Relaxed structures from a DFT study of the recoil ejection of F from the surface of Si(111), with one H on each top Si atom, then modified (H replaced by F: 5.2 per nm²)

They can include metastable forms, forms that only their symmetry keeps from distorting, and reference structures, such as a clean host or a free molecule. Many lattices were held, and may come from another functional. Learned potentials proposed many of the starting structures, and made any amorphous part.

A slab (6 F, 12 H and 54 Si atoms), relaxed in r2SCAN with the first 27 atoms held:
72
Lattice="11.531 0 0 -5.7655 9.9861 0 0 0 24.1" pbc="T T F"
H 1.922 1.11 2
H 5.765 1.11 2
H 9.609 1.11 2
H 0 4.438 2
H 3.844 4.438 2
H 7.687 4.438 2
H -1.922 7.767 2
H 1.922 7.767 2
H 5.766 7.767 2
Si 1.922 1.11 3.496
Si 5.765 1.11 3.496
Si 9.609 1.11 3.496
Si 0 4.438 3.496
Si 3.844 4.438 3.496
Si 7.687 4.438 3.496
Si -1.922 7.767 3.496
Si 1.922 7.767 3.496
Si 5.766 7.767 3.496
Si 0 0 4.28
Si 3.844 0 4.28
Si 7.687 0 4.28
Si -1.922 3.329 4.28
Si 1.922 3.329 4.28
Si 5.766 3.329 4.28
Si -3.844 6.657 4.28
Si 0 6.657 4.28
Si 3.844 6.657 4.28
Si -0.001 0.002 6.628
Si 3.843 0.001 6.628
Si 7.687 0.001 6.628
Si -1.923 3.33 6.628
Si 1.921 3.33 6.628
Si 5.765 3.33 6.628
Si -3.845 6.659 6.628
Si -0.001 6.659 6.628
Si 3.843 6.659 6.628
Si -0.001 2.22 7.414
Si 3.844 2.221 7.413
Si 7.687 2.219 7.413
Si -1.921 5.549 7.413
Si 1.922 5.548 7.413
Si 5.764 5.549 7.414
Si -3.844 8.877 7.413
Si -0.001 8.878 7.413
Si 3.844 8.878 7.414
Si 0.008 2.215 9.767
Si 3.833 2.215 9.768
Si 7.687 2.231 9.768
Si -1.932 5.543 9.766
Si 5.774 5.544 9.768
Si 1.921 5.559 9.767
Si -3.845 8.888 9.767
Si 0.008 8.872 9.767
Si 3.833 8.872 9.767
Si 5.765 1.11 10.51
Si 9.609 1.11 10.51
Si 0 4.439 10.509
Si 3.843 4.439 10.51
Si -1.922 7.768 10.509
Si 5.765 7.768 10.51
Si 1.922 1.11 10.552
Si 7.688 4.439 10.552
Si 1.922 7.768 10.553
H 1.922 1.11 12.041
H 7.687 4.439 12.041
H 1.922 7.768 12.041
F 5.765 1.109 12.127
F 9.609 1.112 12.128
F -0.001 4.437 12.126
F 3.843 4.441 12.128
F -1.923 7.77 12.127
F 5.765 7.766 12.127
